Relaxed structures: I4/mmm PbF4(001) on P42/mnm TiO2(100)

3 cells of PbF4(001) on 4 of TiO2(100), with [110] along [001]; the film is strained by +1.0% and −2.3% in the plane and +0.2% along its normal. The learned potential PET-MAD placed the film on the substrate, for up to three pairs of terminations. DFT then relaxed up to 6 Å on each side of the interface, with the rest of the substrate held and the rest of the film rigid, and the same atoms of each slab alone.

The interface (60 F, 64 O, 15 Pb and 32 Ti atoms), relaxed in r2SCAN+rVV10:
171
Lattice="-5.9148 0 0 -2.9574 -9.175 0 0 0 51.2" pbc="T T F"
O -5.917 -7.46 6.713
O -2.959 -7.46 6.713
O -5.917 -2.873 6.713
O -2.959 -2.873 6.713
Ti -7.397 -6.964 7.687
Ti -4.44 -6.964 7.687
Ti -4.44 -2.377 7.687
Ti -1.482 -2.377 7.687
O -5.912 -5.762 8.469
O -2.955 -5.762 8.469
O -5.912 -1.175 8.469
O -2.955 -1.175 8.469
O -7.393 -8.17 9.056
O -4.435 -8.17 9.056
O -4.435 -3.583 9.056
O -1.478 -3.583 9.056
Ti -5.925 -4.62 9.929
Ti -2.967 -4.62 9.929
Ti -5.925 -0.033 9.929
Ti -2.967 -0.033 9.929
O -7.394 -5.435 10.824
O -4.437 -5.435 10.824
O -4.437 -0.848 10.824
O -1.479 -0.848 10.824
O -5.914 -7.725 11.338
O -2.957 -7.725 11.338
O -5.914 -3.138 11.338
O -2.957 -3.138 11.338
Ti -7.393 -6.881 12.243
Ti -4.436 -6.881 12.243
Ti -4.436 -2.294 12.243
Ti -1.479 -2.294 12.243
O -5.915 -5.983 13.141
O -2.957 -5.983 13.141
O -5.915 -1.396 13.141
O -2.957 -1.396 13.141
O -7.393 -8.277 13.638
O -4.436 -8.277 13.638
O -4.436 -3.689 13.638
O -1.479 -3.689 13.638
Ti -5.915 -4.588 14.536
Ti -2.957 -4.588 14.536
Ti -2.957 0 14.536
Ti 0 0 14.536
O -7.394 -5.485 15.434
O -4.436 -5.485 15.434
O -4.436 -0.898 15.434
O -1.479 -0.898 15.434
O -5.915 -7.779 15.932
O -2.957 -7.779 15.932
O -5.915 -3.192 15.932
O -2.957 -3.192 15.932
Ti -7.393 -6.881 16.83
Ti -4.436 -6.881 16.83
Ti -4.436 -2.294 16.83
Ti -1.479 -2.294 16.83
O -5.915 -5.983 17.728
O -2.957 -5.983 17.728
O -5.915 -1.396 17.728
O -2.957 -1.396 17.728
O -7.393 -8.277 18.226
O -4.436 -8.277 18.226
O -4.436 -3.689 18.226
O -1.479 -3.689 18.226
Ti -5.915 -4.588 19.124
Ti -2.957 -4.588 19.124
Ti -2.957 0 19.124
Ti 0 0 19.124
O -7.393 -5.46 20.044
O -4.439 -5.453 20.038
O -4.438 -0.859 20.023
O -1.479 -0.868 20.02
O -5.908 -7.735 20.52
O -2.959 -7.741 20.525
O -5.918 -3.152 20.491
O -2.956 -3.168 20.516
Ti -7.377 -6.921 21.372
Ti -4.439 -2.35 21.445
Ti -1.478 -2.271 21.383
Ti -4.376 -6.902 21.5
O -5.936 -1.356 22.289
O -2.945 -1.382 22.309
O -5.906 -5.984 22.369
O -2.97 -5.941 22.371
O -7.397 -8.263 22.749
O -4.459 -8.234 22.835
O -4.482 -3.63 22.805
O -1.402 -3.638 22.787
Ti -5.933 -4.676 23.62
Ti -5.881 -0.062 23.689
Ti -3.039 -0.052 23.687
Ti -2.837 -4.534 23.76
O -4.47 -0.825 24.539
O -7.372 -5.282 24.621
O -1.487 -0.805 24.687
O -4.452 -5.091 24.857
F -2.799 -2.981 24.856
F -2.824 -7.726 24.99
F -6.105 -7.806 25.08
F -6.046 -3.25 26.067
Pb -1.667 -1.752 26.544
Pb -7.524 -7.847 26.769
Pb -4.585 -4.78 26.904
F -5.978 -0.261 26.925
F -3.076 -6.267 27.05
F -6.206 -6.16 27.004
F -3.17 -0.313 27.015
F -3.181 -3.228 27.194
F -1.353 -1.993 28.483
F -7.518 -7.849 28.76
F -4.616 -7.818 28.793
F -1.721 -4.788 28.805
F -4.577 -1.72 28.81
F -4.814 -4.656 28.854
Pb -4.634 -7.829 30.77
F -6.117 -6.304 30.77
F -3.152 -6.304 30.768
Pb -1.677 -4.771 30.77
F -6.109 -3.246 30.768
F -3.16 -3.246 30.77
Pb -4.634 -1.712 30.77
F -3.152 -0.188 30.768
F -0.202 -0.188 30.77
F -7.593 -7.832 32.64
F -4.635 -4.773 32.64
F -1.678 -1.715 32.64
F -4.635 -7.832 32.753
F -1.677 -4.774 32.753
F -4.635 -1.715 32.753
Pb -7.591 -7.829 34.624
F -6.109 -6.304 34.623
F -3.16 -6.304 34.625
Pb -4.634 -4.771 34.624
F -6.117 -3.246 34.625
F -3.152 -3.246 34.623
Pb -1.677 -1.712 34.624
F -3.16 -0.188 34.625
F -0.194 -0.188 34.623
F -4.635 -7.832 36.494
F -1.678 -4.773 36.494
F -4.635 -1.715 36.494
F -7.592 -7.832 36.607
F -4.635 -4.774 36.607
F -1.677 -1.715 36.607
Pb -4.634 -7.829 38.478
F -6.117 -6.304 38.479
F -3.152 -6.304 38.477
Pb -1.677 -4.771 38.478
F -6.109 -3.246 38.477
F -3.16 -3.246 38.479
Pb -4.634 -1.712 38.478
F -3.152 -0.188 38.477
F -0.202 -0.188 38.479
F -7.59 -7.829 40.497
F -4.633 -7.831 40.453
F -4.633 -4.771 40.497
F -1.675 -4.773 40.453
F -4.633 -1.714 40.453
F -1.676 -1.713 40.497
Pb -7.59 -7.832 42.469
F -6.103 -6.312 42.519
F -3.153 -6.302 42.519
Pb -4.633 -4.774 42.469
F -3.145 -3.254 42.519
F -6.111 -3.244 42.519
Pb -1.675 -1.715 42.469
F -3.153 -0.185 42.519
F -0.188 -0.195 42.519
F -7.603 -7.833 44.426
F -4.646 -4.774 44.426
F -1.688 -1.716 44.426

The strained slab of I4/mmm PbF4(001) alone (60 F and 15 Pb atoms), relaxed in r2SCAN+rVV10:
75
Lattice="-5.9148 0 0 -2.9574 -9.175 0 0 0 33.6" pbc="T T F"
F -7.599 -7.858 7.053
F -4.64 -4.796 7.052
F -1.678 -1.738 7.054
Pb -7.593 -7.856 9.01
F -6.095 -6.345 8.966
F -3.139 -6.31 8.968
Pb -4.636 -4.798 9.009
F -6.122 -3.276 8.97
F -3.164 -3.262 8.969
Pb -1.679 -1.74 9.011
F -3.161 -0.214 8.97
F -0.202 -0.208 8.972
F -7.592 -7.853 10.983
F -4.633 -7.852 10.972
F -4.636 -4.798 10.982
F -1.677 -4.793 10.972
F -4.636 -1.735 10.972
F -1.678 -1.74 10.984
Pb -4.636 -7.851 12.947
F -6.119 -6.326 12.948
F -3.153 -6.326 12.946
Pb -1.678 -4.792 12.947
F -6.111 -3.268 12.946
F -3.161 -3.268 12.948
Pb -4.636 -1.734 12.947
F -3.153 -0.209 12.946
F -0.204 -0.209 12.948
F -7.594 -7.853 14.818
F -4.637 -4.795 14.818
F -1.679 -1.737 14.818
F -4.636 -7.853 14.931
F -1.679 -4.795 14.931
F -4.636 -1.737 14.931
Pb -7.593 -7.851 16.802
F -6.111 -6.326 16.8
F -3.161 -6.326 16.803
Pb -4.636 -4.792 16.802
F -6.119 -3.268 16.803
F -3.153 -3.268 16.8
Pb -1.678 -1.734 16.802
F -3.161 -0.209 16.803
F -0.196 -0.209 16.8
F -4.637 -7.853 18.672
F -1.679 -4.795 18.672
F -4.637 -1.737 18.672
F -7.593 -7.853 18.785
F -4.636 -4.795 18.785
F -1.679 -1.737 18.785
Pb -4.636 -7.851 20.656
F -6.119 -6.326 20.657
F -3.153 -6.326 20.655
Pb -1.678 -4.792 20.656
F -6.111 -3.268 20.655
F -3.161 -3.268 20.657
Pb -4.636 -1.734 20.656
F -3.153 -0.209 20.655
F -0.204 -0.209 20.657
F -4.634 -7.853 22.631
F -1.677 -4.794 22.631
F -4.634 -1.736 22.631
F -7.592 -7.851 22.675
F -4.635 -4.793 22.675
F -1.677 -1.734 22.675
Pb -7.592 -7.854 24.647
Pb -4.634 -4.795 24.647
Pb -1.677 -1.737 24.647
F -6.104 -6.334 24.697
F -3.155 -6.323 24.696
F -6.112 -3.265 24.696
F -3.147 -3.275 24.697
F -3.155 -0.207 24.696
F -0.189 -0.217 24.697
F -7.605 -7.854 26.604
F -4.647 -4.796 26.604
F -1.69 -1.738 26.604
